Relaxed structures from a DFT study of these cases:
- pseudomorphic Nb on Ag(110)
- Nb (Im-3m)

They can include metastable forms and reference structures, such as a clean host or a free molecule. Learned potentials proposed many of the starting structures, and made any amorphous part.

Whole layers (Ag11Nb, net moment 1.2 μB), relaxed in r2SCAN+rVV10 with the first 3 atoms held:
12
Lattice="2.8829 0 0 0 4.077 0 0 0 36.4" pbc="T T F"
Ag 0 0 2
Ag 1.441 2.038 3.441
Ag 0 0 4.883
Ag 1.441 2.038 6.328
Ag 0 0 7.776
Ag 1.441 2.038 9.217
Ag 0 0 10.668
Ag 1.441 2.038 12.109
Ag 0 0 13.557
Ag 1.441 2.038 14.999
Ag 0 0 16.511
Nb 1.441 2.038 17.861

Whole layers (Ag11Nb, net moment 0.1 μB), relaxed in PBEsol with the first 3 atoms held:
12
Lattice="2.8668 0 0 0 4.0542 0 0 0 36.1965" pbc="T T F"
Ag 0 0 1.989
Ag 1.433 2.027 3.422
Ag 0 0 4.856
Ag 1.433 2.027 6.289
Ag 0 0 7.727
Ag 1.433 2.027 9.159
Ag 0 0 10.599
Ag 1.433 2.027 12.032
Ag 0 0 13.471
Ag 1.433 2.027 14.91
Ag 0 0 16.411
Nb 1.433 2.027 17.724

Whole layers (Ag11Nb), relaxed in rev-vdW-DF2 with the first 3 atoms held:
12
Lattice="2.9051 0 0 0 4.1085 0 0 0 36.6814" pbc="T T F"
Ag 0 0 2.015
Ag 1.453 2.054 3.468
Ag 0 0 4.921
Ag 1.453 2.054 6.375
Ag 0 0 7.832
Ag 1.453 2.054 9.283
Ag 0 0 10.743
Ag 1.453 2.054 12.196
Ag 0 0 13.653
Ag 1.453 2.054 15.112
Ag 0 0 16.64
Nb 1.453 2.054 17.951

Whole layers (Ag11Nb, net moment 1 μB), relaxed in RPBE with the first 3 atoms held:
12
Lattice="2.9775 0 0 0 4.2109 0 0 0 37.5954" pbc="T T F"
Ag 0 0 2.066
Ag 1.489 2.105 3.554
Ag 0 0 5.043
Ag 1.489 2.105 6.535
Ag 0 0 8.029
Ag 1.489 2.105 9.52
Ag 0 0 11.014
Ag 1.489 2.105 12.507
Ag 0 0 13.998
Ag 1.489 2.105 15.493
Ag 0 0 17.079
Nb 1.489 2.105 18.361

Whole layers (Ag11Nb2), relaxed in PBEsol with the first 3 atoms held:
13
Lattice="2.8668 0 0 0 4.0542 0 0 0 36.1965" pbc="T T F"
Ag 0 0 1.989
Ag 1.433 2.027 3.422
Ag 0 0 4.856
Ag 1.433 2.027 6.289
Ag 0 0 7.728
Ag 1.434 2.027 9.157
Ag 0.001 0 10.599
Ag 1.434 2.027 12.027
Ag 0.001 0 13.468
Ag 1.435 2.027 14.908
Ag 0.001 0 16.331
Nb 1.435 2.027 17.878
Nb 0.001 0 19.271

Whole layers (Ag11Nb2), relaxed in rev-vdW-DF2 with the first 3 atoms held:
13
Lattice="2.9051 0 0 0 4.1085 0 0 0 36.6814" pbc="T T F"
Ag 0 0 2.015
Ag 1.453 2.054 3.468
Ag 0 0 4.921
Ag 1.452 2.054 6.376
Ag 2.904 0 7.833
Ag 1.451 2.054 9.283
Ag 2.903 0 10.745
Ag 1.45 2.054 12.194
Ag 2.903 0 13.653
Ag 1.45 2.054 15.116
Ag 2.902 0 16.551
Nb 1.449 2.054 18.116
Nb 2.902 0 19.498

Whole layers (Ag11Nb2), relaxed in RPBE with the first 3 atoms held:
13
Lattice="2.9775 0 0 0 4.2109 0 0 0 37.5954" pbc="T T F"
Ag 0 0 2.066
Ag 1.489 2.105 3.554
Ag 0 0 5.043
Ag 1.487 2.105 6.534
Ag 2.975 0 8.028
Ag 1.485 2.105 9.513
Ag 2.972 0 11.011
Ag 1.482 2.105 12.499
Ag 2.97 0 13.991
Ag 1.48 2.105 15.497
Ag 2.968 0 16.957
Nb 1.478 2.105 18.57
Nb 2.967 0 19.891

Whole layers (Ag11Nb2, net moment 0.3 μB), relaxed in r2SCAN+rVV10 with the first 3 atoms held:
13
Lattice="2.8829 0 0 0 4.077 0 0 0 36.4" pbc="T T F"
Ag 0 0 2
Ag 1.441 2.038 3.441
Ag 0 0 4.883
Ag 1.441 2.038 6.328
Ag 0 0 7.775
Ag 1.441 2.038 9.214
Ag 2.883 0 10.665
Ag 1.441 2.038 12.103
Ag 2.882 0 13.551
Ag 1.441 2.038 15.001
Ag 2.882 0 16.428
Nb 1.441 2.038 17.998
Nb 2.882 0 19.413

Whole layers (Ag11Nb2, net moment 0.7 μB), relaxed in r2SCAN+rVV10 with the first 3 atoms held:
13
Lattice="2.8829 0 0 0 4.077 0 0 0 36.4" pbc="T T F"
Ag 0 0 2
Ag 1.441 2.038 3.441
Ag 0 0 4.883
Ag 1.441 2.038 6.329
Ag 0 0 7.777
Ag 1.441 2.038 9.215
Ag 0 0 10.668
Ag 1.441 2.038 12.106
Ag 0 0 13.555
Ag 1.441 2.038 14.999
Ag 0 0 16.47
Nb 1.441 2.038 17.914
Nb 1.441 0 19.539

Whole layers (Ag11Nb2, net moment 0.4 μB), relaxed in r2SCAN+rVV10 with the first 3 atoms held:
13
Lattice="2.8829 0 0 0 4.077 0 0 0 36.4" pbc="T T F"
Ag 0 0 2
Ag 1.441 2.038 3.441
Ag 0 0 4.883
Ag 1.441 2.038 6.327
Ag 0 0 7.774
Ag 1.441 2.038 9.213
Ag 0 0 10.656
Ag 1.441 2.038 12.108
Ag 0 0 13.521
Ag 1.441 2.038 15.036
Ag 0 0 16.34
Nb 0 2.038 18.139
Nb 1.441 0 19.486

Whole layers (Ag11Nb2, net moment 0.7 μB), relaxed in r2SCAN+rVV10 with the first 3 atoms held:
13
Lattice="2.8829 0 0 0 4.077 0 0 0 36.4" pbc="T T F"
Ag 0 0 2
Ag 1.441 2.038 3.441
Ag 0 0 4.883
Ag 1.441 2.038 6.328
Ag 0 0 7.773
Ag 1.441 2.038 9.214
Ag 0 0 10.657
Ag 1.441 2.038 12.109
Ag 0 0 13.523
Ag 1.441 2.038 15.04
Ag 0 0 16.337
Nb 0 2.038 18.138
Nb 0 0 19.771

Whole layers (Ag11Nb3, net moment 0.8 μB), relaxed in r2SCAN+rVV10 with the first 3 atoms held:
14
Lattice="2.8829 0 0 0 4.077 0 0 0 36.4" pbc="T T F"
Ag 0 0 2
Ag 1.441 2.038 3.441
Ag 0 0 4.883
Ag 1.444 2.038 6.328
Ag 0.004 0 7.776
Ag 1.448 2.038 9.216
Ag 0.008 0 10.665
Ag 1.451 2.038 12.103
Ag 0.011 0 13.552
Ag 1.453 2.038 15.001
Ag 0.012 0 16.437
Nb 1.453 2.038 17.981
Nb 0.011 0 19.531
Nb 1.453 2.038 20.976

Whole layers (Ag11Nb3), relaxed in PBEsol with the first 3 atoms held:
14
Lattice="2.8668 0 0 0 4.0542 0 0 0 36.1965" pbc="T T F"
Ag 0 0 1.989
Ag 1.433 2.027 3.422
Ag 0 0 4.856
Ag 1.434 2.027 6.29
Ag 0.001 0 7.729
Ag 1.434 2.027 9.159
Ag 0.002 0 10.599
Ag 1.435 2.027 12.029
Ag 0.001 0 13.466
Ag 1.438 2.027 14.909
Ag 0.018 0 16.339
Nb 1.509 2.027 17.872
Nb 0.57 0 19.292
Nb 2.455 2.027 20.61

Whole layers (Ag11Nb3), relaxed in rev-vdW-DF2 with the first 3 atoms held:
14
Lattice="2.9051 0 0 0 4.1085 0 0 0 36.6814" pbc="T T F"
Ag 0 0 2.016
Ag 1.453 2.054 3.468
Ag 0 0 4.921
Ag 1.451 2.054 6.376
Ag 2.902 0 7.833
Ag 1.448 2.054 9.284
Ag 2.9 0 10.743
Ag 1.446 2.054 12.193
Ag 2.897 0 13.647
Ag 1.446 2.054 15.111
Ag 0.01 0 16.555
Nb 1.53 2.054 18.104
Nb 0.575 0 19.513
Nb 2.481 2.054 20.822

Whole layers (Ag11Nb3), relaxed in RPBE with the first 3 atoms held:
14
Lattice="2.9775 0 0 0 4.2109 0 0 0 37.5954" pbc="T T F"
Ag 0 0 2.066
Ag 1.489 2.105 3.554
Ag 0 0 5.043
Ag 1.488 2.105 6.535
Ag 2.977 0 8.027
Ag 1.488 2.106 9.515
Ag 2.976 0 11.009
Ag 1.487 2.106 12.497
Ag 2.976 0 13.985
Ag 1.488 2.106 15.491
Ag 0.035 0 16.961
Nb 1.629 2.106 18.55
Nb 0.617 0 19.923
Nb 2.524 2.106 21.175

Whole layers (Ag11Nb3, net moment 0.3 μB), relaxed in r2SCAN+rVV10 with the first 3 atoms held:
14
Lattice="2.8829 0 0 0 4.077 0 0 0 36.4" pbc="T T F"
Ag 0 0 2
Ag 1.441 2.038 3.441
Ag 0 0 4.883
Ag 1.441 2.038 6.329
Ag 2.882 0 7.776
Ag 1.441 2.038 9.216
Ag 2.882 0 10.666
Ag 1.441 2.038 12.105
Ag 2.882 0 13.549
Ag 1.437 2.038 15.002
Ag 2.862 0 16.436
Nb 1.351 2.038 17.99
Nb 2.297 0 19.415
Nb 0.412 2.038 20.76

Whole layers (Ag11Nb3, net moment 0.7 μB), relaxed in r2SCAN+rVV10 with the first 3 atoms held:
14
Lattice="2.8829 0 0 0 4.077 0 0 0 36.4" pbc="T T F"
Ag 0 0 2
Ag 1.441 2.038 3.441
Ag 0 0 4.883
Ag 1.441 2.038 6.329
Ag 0 0 7.778
Ag 1.441 2.038 9.217
Ag 0 0 10.669
Ag 1.441 2.038 12.107
Ag 0 0 13.556
Ag 1.441 2.038 14.999
Ag 0 0 16.465
Nb 1.441 2.038 17.939
Nb 1.441 0 19.468
Nb 1.441 2.038 21.006

Whole layers (Ag11Nb3, net moment 0.3 μB), relaxed in r2SCAN+rVV10 with the first 3 atoms held:
14
Lattice="2.8829 0 0 0 4.077 0 0 0 36.4" pbc="T T F"
Ag 0 0 2
Ag 1.441 2.038 3.441
Ag 0 0 4.883
Ag 1.442 2.038 6.329
Ag 0 0 7.776
Ag 1.442 2.038 9.216
Ag 0.001 0 10.666
Ag 1.442 2.038 12.105
Ag 0.001 0 13.549
Ag 1.446 2.038 15.001
Ag 0.021 0 16.436
Nb 1.532 2.038 17.99
Nb 0.586 0 19.415
Nb 2.471 2.038 20.76

Whole layers (Ag11Nb3, net moment 0.9 μB), relaxed in r2SCAN+rVV10 with the first 3 atoms held:
14
Lattice="2.8829 0 0 0 4.077 0 0 0 36.4" pbc="T T F"
Ag 0 0 2
Ag 1.441 2.038 3.441
Ag 0 0 4.883
Ag 1.441 2.038 6.326
Ag 0 0 7.773
Ag 1.441 2.038 9.212
Ag 0 0 10.655
Ag 1.441 2.038 12.108
Ag 0 0 13.521
Ag 1.441 2.038 15.039
Ag 0 0 16.341
Nb 0 2.038 18.166
Nb 1.441 0 19.389
Nb 1.441 2.038 21.004

Whole layers (Ag11Nb3, net moment 0.5 μB), relaxed in r2SCAN+rVV10 with the first 3 atoms held:
14
Lattice="2.8829 0 0 0 4.077 0 0 0 36.4" pbc="T T F"
Ag 0 0 2
Ag 1.441 2.038 3.441
Ag 0 0 4.883
Ag 1.441 2.038 6.326
Ag 0 0 7.768
Ag 1.441 2.038 9.211
Ag 0 0 10.652
Ag 1.441 2.038 12.104
Ag 0 0 13.516
Ag 1.441 2.038 15.032
Ag 0 0 16.334
Nb 0 2.038 18.125
Nb 0 0 19.764
Nb 1.441 2.038 21.034

Whole layers (Ag11Nb3, net moment 0.8 μB), relaxed in r2SCAN+rVV10 with the first 3 atoms held:
14
Lattice="2.8829 0 0 0 4.077 0 0 0 36.4" pbc="T T F"
Ag 0 0 2
Ag 1.441 2.038 3.441
Ag 0 0 4.883
Ag 1.441 2.038 6.328
Ag 0 0 7.775
Ag 1.441 2.038 9.217
Ag 0 0 10.659
Ag 1.441 2.038 12.117
Ag 0 0 13.528
Ag 1.441 2.038 15.047
Ag 0 0 16.355
Nb 0 2.038 18.183
Nb 0 0 19.721
Nb 0 2.038 21.264

Whole layers (Ag11Nb, net moment 0.3 μB), relaxed in r2SCAN+rVV10 with the first 3 atoms held:
12
Lattice="2.8829 0 0 0 4.077 0 0 0 36.4" pbc="T T F"
Ag 0 0 2
Ag 1.441 2.038 3.441
Ag 0 0 4.883
Ag 1.441 2.038 6.325
Ag 0 0 7.776
Ag 1.441 2.038 9.212
Ag 0 0 10.666
Ag 1.441 2.038 12.098
Ag 0 0 13.57
Ag 1.441 2.038 15.009
Nb 0 0 16.521
Ag 1.441 2.038 17.996

Whole layers (Ag11Nb), relaxed in PBEsol with the first 3 atoms held:
12
Lattice="2.8668 0 0 0 4.0542 0 0 0 36.1965" pbc="T T F"
Ag 0 0 1.989
Ag 1.433 2.027 3.422
Ag 0 0 4.856
Ag 1.433 2.027 6.287
Ag 0 0 7.726
Ag 1.433 2.027 9.155
Ag 0 0 10.597
Ag 1.433 2.027 12.022
Ag 0 0 13.482
Ag 1.433 2.027 14.909
Nb 0 0 16.407
Ag 1.433 2.027 17.86

Whole layers (Ag11Nb), relaxed in rev-vdW-DF2 with the first 3 atoms held:
12
Lattice="2.9051 0 0 0 4.1085 0 0 0 36.6814" pbc="T T F"
Ag 0 0 2.015
Ag 1.453 2.054 3.468
Ag 0 0 4.921
Ag 1.453 2.054 6.372
Ag 0 0 7.834
Ag 1.453 2.054 9.281
Ag 0 0 10.746
Ag 1.453 2.054 12.189
Ag 0 0 13.673
Ag 1.453 2.054 15.122
Nb 0 0 16.622
Ag 1.453 2.054 18.1

Whole layers (Ag11Nb), relaxed in RPBE with the first 3 atoms held:
12
Lattice="2.9775 0 0 0 4.2109 0 0 0 37.5954" pbc="T T F"
Ag 0 0 2.066
Ag 1.489 2.105 3.554
Ag 0 0 5.043
Ag 1.489 2.105 6.53
Ag 0 0 8.03
Ag 1.489 2.105 9.509
Ag 0 0 11.017
Ag 1.489 2.105 12.487
Ag 0 0 14.021
Ag 1.489 2.105 15.501
Nb 0 0 16.999
Ag 1.489 2.105 18.502
